Relaxed surfaces of MnNi4 (I4/m)

Miller indices refer to the conventional cell with roughly a = 5.6 Å, c = 3.6 Å. A slab's termination, or an adsorbate's site, needn't be the most stable one. Unless it was free, the lattice is the bulk crystal's, which may come from another functional.

A (121) slab (5 Mn and 20 Ni atoms, net moment 31.1 μB), relaxed in RPBE:
25
Lattice="4.4112 0 0 -2.1896 6.3763 0 0 0 22.6421" pbc="T T F"
Mn 3.678 1.259 7.058
Ni 1.476 2.562 7.207
Ni -0.74 3.835 7.202
Ni 1.478 5.051 7.212
Ni -0.736 6.319 7.234
Ni 2.928 0.02 9.235
Ni 0.745 1.25 9.223
Ni 2.942 2.527 9.24
Ni -1.464 5.103 9.243
Mn 0.738 3.82 9.252
Mn 0 0 11.321
Ni 2.215 1.285 11.287
Ni -0.021 2.562 11.316
Ni 2.243 3.815 11.326
Ni 0.006 5.091 11.355
Ni 3.685 1.273 13.399
Mn 1.483 2.557 13.39
Ni -0.721 3.849 13.402
Ni 1.476 5.127 13.42
Ni -0.706 6.356 13.407
Ni 2.958 0.057 15.408
Ni 0.743 1.326 15.43
Ni 2.962 2.541 15.44
Ni 0.745 3.814 15.435
Mn -1.456 5.117 15.584

A (121) slab with O added as an adsorbate (10 Mn, 40 Ni and 1 O atoms, net moment 60.9 μB), relaxed in RPBE with the first 30 atoms held:
51
Lattice="2.2216 6.3763 0 -8.8224 0 0 0 0 22.6421" pbc="T T F"
Mn -5.145 1.259 5.808
Mn -0.733 1.259 5.808
Ni -7.346 2.562 5.957
Ni -2.935 2.562 5.957
Ni -5.151 3.835 5.952
Ni -0.74 3.835 5.952
Ni -2.933 5.051 5.962
Ni 1.478 5.051 5.962
Ni -5.148 6.319 5.984
Ni -0.736 6.319 5.984
Ni -5.894 0.02 7.985
Ni -1.483 0.02 7.985
Ni -8.077 1.25 7.973
Ni -3.666 1.25 7.973
Ni -5.88 2.527 7.99
Ni -1.469 2.527 7.99
Mn -3.673 3.82 8.002
Mn 0.738 3.82 8.002
Ni -5.875 5.103 7.993
Ni -1.464 5.103 7.993
Ni -6.607 1.285 10.037
Ni -2.196 1.285 10.037
Mn -4.411 0 10.071
Mn 0 0 10.071
Ni -4.432 2.562 10.066
Ni -0.021 2.562 10.066
Ni -6.58 3.815 10.076
Ni -2.168 3.815 10.076
Ni -4.405 5.091 10.105
Ni 0.006 5.091 10.105
Ni -0.722 1.277 12.134
Mn -2.922 2.554 12.126
Ni -5.132 3.854 12.146
Ni -0.707 6.354 12.141
Ni -5.149 1.294 12.164
Mn -7.339 2.56 12.162
Ni -0.702 3.848 12.17
Ni -2.929 5.131 12.156
Ni 1.485 5.127 12.16
Ni -5.113 6.354 12.157
Ni -5.861 0.038 14.14
Ni -1.467 0.075 14.132
Ni -8.106 1.257 14.167
Ni -3.662 1.312 14.16
Ni -1.453 2.531 14.164
Ni -3.626 3.813 14.16
Ni -5.83 2.503 14.284
Ni 0.718 3.825 14.284
Mn -5.844 5.121 14.345
Mn -1.456 5.111 14.315
O -6.603 3.818 15.396

A (121) slab with O added as an adsorbate (10 Mn, 40 Ni and 1 O atoms, net moment 60.8 μB), relaxed in RPBE with the first 30 atoms held:
51
Lattice="2.2216 6.3763 0 -8.8224 0 0 0 0 22.6421" pbc="T T F"
Mn -5.145 1.259 5.808
Mn -0.733 1.259 5.808
Ni -7.346 2.562 5.957
Ni -2.935 2.562 5.957
Ni -5.151 3.835 5.952
Ni -0.74 3.835 5.952
Ni -2.933 5.051 5.962
Ni 1.478 5.051 5.962
Ni -5.148 6.319 5.984
Ni -0.736 6.319 5.984
Ni -5.894 0.02 7.985
Ni -1.483 0.02 7.985
Ni -8.077 1.25 7.973
Ni -3.666 1.25 7.973
Ni -5.88 2.527 7.99
Ni -1.469 2.527 7.99
Mn -3.673 3.82 8.002
Mn 0.738 3.82 8.002
Ni -5.875 5.103 7.993
Ni -1.464 5.103 7.993
Ni -6.607 1.285 10.037
Ni -2.196 1.285 10.037
Mn -4.411 0 10.071
Mn 0 0 10.071
Ni -4.432 2.562 10.066
Ni -0.021 2.562 10.066
Ni -6.58 3.815 10.076
Ni -2.168 3.815 10.076
Ni -4.405 5.091 10.105
Ni 0.006 5.091 10.105
Mn -2.931 2.556 12.125
Ni -0.724 3.846 12.142
Ni -5.125 6.363 12.127
Ni -0.704 6.356 12.143
Ni -5.143 1.258 12.163
Ni -0.717 1.274 12.157
Mn -7.344 2.548 12.157
Ni -5.134 3.857 12.152
Ni -2.935 5.139 12.173
Ni 1.484 5.127 12.171
Ni -1.489 0.043 14.144
Ni -5.841 0.049 14.243
Ni -3.66 1.32 14.152
Ni -1.447 2.546 14.169
Ni -5.834 2.595 14.175
Ni -3.646 3.779 14.157
Ni 0.735 3.809 14.169
Ni -8.106 1.343 14.285
Mn -5.904 5.085 14.344
Mn -1.454 5.113 14.318
O -5.111 6.373 15.369
